Relaxed structures: P63/mmc BN(0001) on Fd-3m Si(110)

15 cells of BN(0001) on 4 of Si(110), with [5-4-10] along [1-1-2]; the film is strained by +2.3% and +0.2% in the plane and +0.6% along its normal. The learned potential PET-MAD placed the film on the substrate, for up to three pairs of terminations. DFT then relaxed up to 6 Å on each side of the interface, with the rest of the substrate held and the rest of the film rigid, and the same atoms of each slab alone.

The interface (90 B, 8 H, 90 N and 96 Si atoms), relaxed in r2SCAN+rVV10:
284
Lattice="3.8403 5.431 0 -11.5209 5.431 0 0 0 56" pbc="T T F"
H -3.832 2.223 6.72
H 0.008 2.223 6.72
H -9.589 4.58 6.72
H -5.749 4.58 6.72
H -1.909 4.58 6.72
H 1.932 4.58 6.72
H -7.673 7.654 6.72
H -3.832 7.654 6.72
Si 0.008 1.355 7.937
Si -9.593 5.451 7.936
Si -5.753 5.451 7.936
Si -1.913 5.451 7.936
Si 1.927 5.451 7.936
Si -7.672 6.786 7.937
Si -3.832 6.786 7.937
Si 0.008 6.786 7.937
Si -3.834 2.723 9.836
Si 0.006 2.723 9.836
Si -5.754 4.077 9.835
Si -1.913 4.077 9.835
Si 1.927 4.077 9.835
Si -7.675 8.154 9.836
Si -3.834 8.154 9.836
Si -5.754 9.508 9.835
Si 0.004 1.359 11.748
Si -9.598 5.435 11.75
Si -5.758 5.435 11.75
Si -1.918 5.435 11.75
Si 1.922 5.435 11.75
Si -7.677 6.79 11.748
Si -3.836 6.79 11.748
Si 0.004 6.79 11.748
Si -3.84 2.715 13.663
Si 0 2.716 13.663
Si -5.76 4.073 13.663
Si -1.92 4.073 13.663
Si 1.92 4.073 13.663
Si -7.681 8.146 13.663
Si -3.84 8.146 13.663
Si -5.76 9.504 13.663
Si 0 1.358 15.583
Si -9.601 5.431 15.583
Si -5.76 5.431 15.583
Si -1.92 5.431 15.583
Si 1.92 5.431 15.583
Si -7.681 6.789 15.583
Si -3.84 6.789 15.583
Si 0 6.789 15.583
Si -3.84 2.715 17.503
Si 0 2.716 17.503
Si -5.76 4.073 17.503
Si -1.92 4.073 17.503
Si 1.92 4.073 17.503
Si -7.681 8.146 17.503
Si -3.84 8.146 17.503
Si -5.76 9.504 17.503
Si 0 1.358 19.424
Si -9.601 5.431 19.424
Si -5.76 5.431 19.424
Si -1.92 5.431 19.424
Si 1.92 5.431 19.424
Si -7.681 6.789 19.424
Si -3.84 6.789 19.424
Si 0 6.789 19.424
Si -3.84 2.715 21.344
Si 0 2.716 21.344
Si -5.76 4.073 21.344
Si -1.92 4.073 21.344
Si 1.92 4.073 21.344
Si -7.681 8.146 21.344
Si -3.84 8.146 21.344
Si -5.76 9.504 21.344
Si 0 1.358 23.264
Si -9.601 5.431 23.264
Si -5.76 5.431 23.264
Si -1.92 5.431 23.264
Si 1.92 5.431 23.264
Si -7.681 6.789 23.264
Si -3.84 6.789 23.264
Si 0 6.789 23.264
Si -3.843 2.696 25.203
Si -0.002 2.701 25.198
Si -5.763 4.06 25.186
Si -1.927 4.061 25.183
Si 1.921 4.061 25.183
Si -7.684 8.131 25.201
Si -3.846 8.129 25.202
Si -5.764 9.493 25.186
Si -9.6 5.476 27.099
Si -5.768 5.475 27.1
Si -1.923 5.476 27.099
Si 1.92 5.473 27.1
Si -0.002 1.381 27.152
Si -7.687 6.822 27.157
Si -3.844 6.815 27.158
Si 0.002 6.81 27.156
Si -5.766 3.682 28.547
Si -1.924 3.68 28.546
Si 1.905 3.684 28.552
Si -5.77 9.121 28.553
Si -3.846 2.547 29.218
Si -0.011 2.54 29.224
Si -7.687 7.983 29.229
Si -3.847 7.989 29.217
N 1.469 4.569 32.546
N -9.54 4.931 32.544
N -0.323 0.586 32.566
N -2.627 1.672 32.572
B 0.271 1.917 32.561
N -4.933 2.758 32.576
B -2.034 3.002 32.572
N -0.58 3.121 32.577
B 2.319 3.364 32.562
N -7.237 3.844 32.568
B -4.339 4.089 32.563
N -2.885 4.206 32.557
B 0.014 4.452 32.562
B -6.643 5.176 32.565
N -5.189 5.292 32.553
B -2.29 5.538 32.562
N -0.836 5.654 32.556
B 2.064 5.902 32.558
B -8.944 6.263 32.56
N -7.492 6.378 32.578
B -4.593 6.624 32.563
N -3.139 6.74 32.581
B -0.241 6.986 32.561
N -9.796 7.465 32.565
B -6.898 7.709 32.568
N -5.445 7.827 32.568
B -2.546 8.071 32.575
N -7.749 8.915 32.574
B -4.85 9.158 32.564
B -7.154 10.246 32.562
B -0.345 0.617 35.853
B -2.648 1.703 35.853
N 0.25 1.948 35.854
B -4.952 2.788 35.853
N -2.055 3.035 35.854
B -0.601 3.151 35.853
N 2.299 3.397 35.853
B -7.256 3.875 35.852
N -4.359 4.12 35.854
B -2.905 4.237 35.854
N -0.006 4.482 35.853
B 1.447 4.599 35.855
B -9.561 4.961 35.853
N -6.663 5.208 35.854
B -5.209 5.323 35.854
N -2.311 5.569 35.853
B -0.857 5.685 35.853
N 2.042 5.93 35.853
N -8.968 6.293 35.854
B -7.514 6.411 35.853
N -4.615 6.654 35.854
B -3.162 6.772 35.854
N -0.261 7.016 35.854
B -9.817 7.496 35.853
N -6.918 7.741 35.854
B -5.464 7.858 35.852
N -2.566 8.103 35.855
B -7.769 8.944 35.853
N -4.869 9.189 35.854
N -7.174 10.276 35.853
N -0.333 0.594 39.117
N -2.637 1.68 39.117
B 0.261 1.925 39.117
N -4.941 2.766 39.117
B -2.043 3.012 39.117
N -0.589 3.128 39.117
B 2.31 3.374 39.117
N -7.245 3.852 39.117
B -4.347 4.098 39.117
N -2.893 4.214 39.117
B 0.005 4.46 39.117
N 1.46 4.576 39.117
N -9.549 4.938 39.117
B -6.651 5.184 39.117
N -5.197 5.3 39.117
B -2.299 5.546 39.117
N -0.845 5.662 39.117
B 2.054 5.908 39.117
B -8.955 6.27 39.117
N -7.501 6.387 39.117
B -4.603 6.632 39.117
N -3.149 6.749 39.117
B -0.251 6.994 39.117
N -9.805 7.473 39.117
B -6.907 7.718 39.117
N -5.453 7.835 39.117
B -2.555 8.081 39.117
N -7.757 8.921 39.117
B -4.859 9.167 39.117
B -7.163 10.253 39.117
B -0.334 0.595 42.372
B -2.639 1.681 42.372
N 0.26 1.927 42.372
B -4.943 2.767 42.372
N -2.045 3.013 42.372
B -0.59 3.129 42.372
N 2.308 3.375 42.372
B -7.247 3.853 42.372
N -4.349 4.099 42.372
B -2.895 4.215 42.372
N 0.004 4.461 42.372
B 1.458 4.577 42.372
B -9.551 4.94 42.372
N -6.653 5.185 42.372
B -5.199 5.302 42.372
N -2.301 5.547 42.372
B -0.847 5.664 42.372
N 2.052 5.909 42.372
N -8.957 6.271 42.372
B -7.503 6.388 42.372
N -4.605 6.633 42.372
B -3.151 6.75 42.372
N -0.252 6.995 42.372
B -9.807 7.474 42.372
N -6.909 7.72 42.372
B -5.455 7.836 42.372
N -2.557 8.082 42.372
B -7.759 8.922 42.372
N -4.861 9.168 42.372
N -7.165 10.254 42.372
N -0.332 0.584 45.764
N -2.636 1.67 45.764
B 0.263 1.916 45.764
N -4.94 2.756 45.764
B -2.041 3.002 45.764
N -0.587 3.118 45.764
B 2.311 3.364 45.764
N -7.244 3.842 45.764
B -4.346 4.088 45.764
N -2.892 4.205 45.764
B 0.007 4.451 45.764
N 1.461 4.567 45.764
N -9.548 4.929 45.764
B -6.65 5.175 45.764
N -5.196 5.291 45.764
B -2.297 5.537 45.764
N -0.844 5.653 45.764
B 2.055 5.899 45.764
B -8.954 6.261 45.764
N -7.5 6.377 45.764
B -4.601 6.623 45.764
N -3.148 6.739 45.764
B -0.249 6.985 45.764
N -9.804 7.463 45.764
B -6.906 7.709 45.764
N -5.452 7.825 45.764
B -2.553 8.071 45.764
N -7.756 8.911 45.764
B -4.857 9.157 45.764
B -7.162 10.244 45.764
B -0.323 0.588 49.116
B -2.627 1.675 49.116
N 0.272 1.92 49.117
B -4.931 2.761 49.116
N -2.033 3.006 49.117
B -0.579 3.123 49.116
N 2.32 3.368 49.117
B -7.235 3.847 49.116
N -4.337 4.092 49.117
B -2.883 4.209 49.116
N 0.016 4.454 49.117
B 1.469 4.571 49.116
B -9.54 4.933 49.116
N -6.641 5.179 49.117
B -5.187 5.295 49.116
N -2.289 5.541 49.117
B -0.835 5.657 49.116
N 2.064 5.903 49.117
N -8.945 6.265 49.117
B -7.491 6.381 49.116
N -4.593 6.627 49.117
B -3.139 6.744 49.116
N -0.24 6.989 49.117
B -9.796 7.468 49.116
N -6.897 7.713 49.117
B -5.443 7.83 49.116
N -2.545 8.075 49.117
B -7.747 8.916 49.116
N -4.849 9.161 49.117
N -7.153 10.248 49.117

The strained slab of P63/mmc BN(0001) alone (90 B and 90 N atoms), relaxed in r2SCAN+rVV10:
180
Lattice="3.8403 5.431 0 -11.5209 5.431 0 0 0 30.24" pbc="T T F"
N -0.35 0.629 6.747
N -2.654 1.714 6.747
B 0.244 1.96 6.749
N -4.958 2.801 6.747
B -2.06 3.046 6.749
N -0.607 3.164 6.747
B 2.292 3.408 6.748
N -7.263 3.888 6.747
B -4.364 4.133 6.749
N -2.911 4.249 6.747
B -0.012 4.495 6.749
N 1.441 4.611 6.747
N -9.567 4.973 6.748
B -6.669 5.219 6.748
N -5.216 5.336 6.747
B -2.316 5.58 6.748
N -0.863 5.698 6.747
B 2.037 5.942 6.748
B -8.973 6.305 6.748
N -7.52 6.422 6.748
B -4.62 6.667 6.75
N -3.167 6.784 6.747
B -0.267 7.029 6.748
N -9.824 7.508 6.747
B -6.925 7.753 6.748
N -5.471 7.87 6.747
B -2.572 8.116 6.749
N -7.776 8.957 6.748
B -4.876 9.201 6.747
B -7.18 10.287 6.749
B -0.364 0.635 10.105
B -2.668 1.721 10.105
N 0.23 1.966 10.106
B -4.973 2.808 10.106
N -2.073 3.052 10.106
B -0.619 3.169 10.106
N 2.278 3.413 10.106
B -7.276 3.893 10.105
N -4.378 4.14 10.106
B -2.924 4.255 10.105
N -0.026 4.501 10.106
B 1.428 4.616 10.105
B -9.581 4.98 10.106
N -6.682 5.225 10.106
B -5.229 5.343 10.106
N -2.33 5.587 10.106
B -0.876 5.705 10.105
N 2.023 5.948 10.106
N -8.986 6.311 10.106
B -7.532 6.428 10.105
N -4.635 6.675 10.106
B -3.18 6.789 10.106
N -0.281 7.036 10.106
B -9.837 7.513 10.106
N -6.939 7.76 10.106
B -5.485 7.878 10.106
N -2.586 8.121 10.106
B -7.789 8.962 10.105
N -4.89 9.209 10.106
N -7.194 10.293 10.106
N -0.366 0.642 13.494
N -2.67 1.728 13.494
B 0.228 1.974 13.494
N -4.974 2.814 13.494
B -2.076 3.06 13.494
N -0.622 3.176 13.494
B 2.276 3.422 13.494
N -7.279 3.901 13.494
B -4.38 4.146 13.494
N -2.926 4.263 13.494
B -0.028 4.508 13.494
N 1.426 4.625 13.494
N -9.583 4.987 13.494
B -6.684 5.232 13.494
N -5.23 5.349 13.494
B -2.332 5.595 13.494
N -0.878 5.711 13.494
B 2.02 5.957 13.494
B -8.989 6.319 13.494
N -7.534 6.435 13.494
B -4.636 6.681 13.494
N -3.182 6.797 13.494
B -0.284 7.043 13.494
N -9.839 7.521 13.494
B -6.941 7.767 13.494
N -5.486 7.883 13.494
B -2.588 8.129 13.494
N -7.79 8.97 13.494
B -4.892 9.215 13.494
B -7.197 10.302 13.494
B -0.368 0.643 16.748
B -2.672 1.729 16.748
N 0.226 1.975 16.748
B -4.976 2.816 16.748
N -2.078 3.061 16.748
B -0.624 3.178 16.748
N 2.275 3.423 16.748
B -7.28 3.902 16.748
N -4.382 4.147 16.748
B -2.928 4.264 16.748
N -0.03 4.51 16.748
B 1.424 4.626 16.748
B -9.585 4.988 16.748
N -6.686 5.234 16.748
B -5.232 5.35 16.748
N -2.334 5.596 16.748
B -0.88 5.712 16.748
N 2.019 5.958 16.748
N -8.99 6.32 16.748
B -7.536 6.436 16.748
N -4.638 6.682 16.748
B -3.184 6.798 16.748
N -0.286 7.044 16.748
B -9.841 7.523 16.748
N -6.942 7.768 16.748
B -5.488 7.885 16.748
N -2.59 8.13 16.748
B -7.792 8.971 16.748
N -4.894 9.216 16.748
N -7.198 10.303 16.748
N -0.365 0.632 20.14
N -2.669 1.719 20.14
B 0.23 1.965 20.14
N -4.973 2.805 20.14
B -2.075 3.051 20.14
N -0.621 3.167 20.14
B 2.278 3.413 20.14
N -7.277 3.891 20.14
B -4.379 4.137 20.14
N -2.925 4.253 20.14
B -0.026 4.499 20.14
N 1.427 4.615 20.14
N -9.582 4.977 20.14
B -6.683 5.223 20.14
N -5.229 5.339 20.14
B -2.331 5.585 20.14
N -0.877 5.701 20.14
B 2.022 5.947 20.14
B -8.987 6.309 20.14
N -7.533 6.426 20.14
B -4.635 6.671 20.14
N -3.181 6.787 20.14
B -0.282 7.034 20.14
N -9.838 7.512 20.14
B -6.939 7.758 20.14
N -5.485 7.874 20.14
B -2.587 8.12 20.14
N -7.789 8.96 20.14
B -4.891 9.206 20.14
B -7.195 10.292 20.14
B -0.356 0.637 23.492
B -2.66 1.723 23.492
N 0.238 1.968 23.493
B -4.964 2.809 23.492
N -2.066 3.055 23.493
B -0.612 3.171 23.492
N 2.286 3.417 23.493
B -7.269 3.895 23.492
N -4.37 4.141 23.493
B -2.916 4.258 23.492
N -0.018 4.503 23.493
B 1.436 4.62 23.492
B -9.573 4.982 23.492
N -6.674 5.227 23.493
B -5.22 5.344 23.492
N -2.322 5.589 23.493
B -0.868 5.706 23.492
N 2.03 5.951 23.493
N -8.979 6.313 23.493
B -7.525 6.43 23.492
N -4.626 6.675 23.493
B -3.172 6.792 23.492
N -0.274 7.037 23.493
B -9.829 7.516 23.492
N -6.93 7.761 23.493
B -5.476 7.878 23.492
N -2.578 8.124 23.493
B -7.781 8.964 23.492
N -4.882 9.21 23.493
N -7.186 10.296 23.493
